Relaxed crystal structures

Ag3Mg4F12 (Im-3), relaxed in r2SCAN:
{"group": "Im-3", "cell": {"a": 7.747}, "sites": [["Ag", "6b", 0, 0.5, 0.5], ["Mg", "8c", 0.25, 0.25, 0.25], ["F", "24g", 0, 0.2138, 0.2917]]}

LiAgF3 (Cmmm), relaxed in r2SCAN:
{"group": "Cmmm", "cell": {"a": 7.682, "b": 10.354, "c": 3.065}, "sites": [["Li", "4e", 0.25, 0.25, 0], ["Ag", "2c", 0.5, 0, 0.5], ["Ag", "2d", 0, 0, 0.5], ["F", "4i", 0, 0.1435, 0], ["F", "8q", 0.1942, 0.3645, 0.5]]}

CaAgF5 (P-1), relaxed in r2SCAN:
{"group": "P-1", "cell": {"a": 5.599, "b": 5.934, "c": 7.736, "alpha": 108.44, "beta": 97.03, "gamma": 110.51}, "sites": [["Ag", "1a", 0, 0, 0], ["Ag", "1g", 0, 0.5, 0.5], ["Ca", "2i", 0.4558, 0.2237, 0.7626], ["F", "2i", 0.0611, 0.91, 0.7334], ["F", "2i", 0.2425, 0.4355, 0.6524], ["F", "2i", 0.2813, 0.8857, 0.0878], ["F", "2i", 0.2982, 0.354, 0.0386], ["F", "2i", 0.3038, 0.7683, 0.469]]}

Li2AgF6 (P42/mnm), relaxed in HSE06:
{"group": "P4_2/mnm", "cell": {"a": 4.809, "c": 8.958}, "sites": [["Li", "4e", 0, 0, 0.3439], ["Ag", "2a", 0, 0, 0], ["F", "4f", 0.3059, 0.3059, 0], ["F", "8j", 0.3137, 0.3137, 0.3404]]}

Ag2F5 (P-1), relaxed in r2SCAN:
{"group": "P-1", "cell": {"a": 4.923, "b": 7.369, "c": 11.171, "alpha": 88.85, "beta": 90.67, "gamma": 105.83}, "sites": [["Ag", "1a", 0, 0, 0], ["Ag", "1b", 0, 0, 0.5], ["Ag", "1c", 0, 0.5, 0], ["Ag", "1g", 0, 0.5, 0.5], ["Ag", "2i", 0.4549, 0.2876, 0.2674], ["Ag", "2i", 0.4561, 0.7781, 0.2515], ["F", "2i", 0.0154, 0.66, 0.6357], ["F", "2i", 0.0724, 0.777, 0.9236], ["F", "2i", 0.114, 0.6252, 0.1604], ["F", "2i", 0.1631, 0.7307, 0.4077], ["F", "2i", 0.2094, 0.0551, 0.6599], ["F", "2i", 0.3089, 0.1697, 0.9137], ["F", "2i", 0.3453, 0.0502, 0.1835], ["F", "2i", 0.3888, 0.1443, 0.4189], ["F", "2i", 0.4423, 0.4754, 0.6468], ["F", "2i", 0.4723, 0.5709, 0.8797]]}

Ag2F3 (R-3c), relaxed in r2SCAN:
{"group": "R-3c", "cell": {"a": 5.666, "c": 16.447}, "sites": [["Ag", "12c", 0, 0, 0.1544], ["F", "18e", 0.3103, 0, 0.25]]}

LiAg2F4 (Fddd), relaxed in r2SCAN:
{"group": "Fddd", "origin": 2, "cell": {"a": 6.194, "b": 9.868, "c": 12.268}, "sites": [["Li", "8a", 0.125, 0.125, 0.125], ["Ag", "16f", 0.125, 0.4684, 0.125], ["F", "32h", 0.0481, 0.2596, 0.4527]]}

EuAgF4 (I41/amd), relaxed in r2SCAN:
{"group": "I4_1/amd", "origin": 2, "cell": {"a": 5.653, "c": 11.037}, "sites": [["Ag", "4a", 0, 0.75, 0.125], ["Eu", "4b", 0, 0.25, 0.375], ["F", "16f", 0.2738, 0, 0]]}
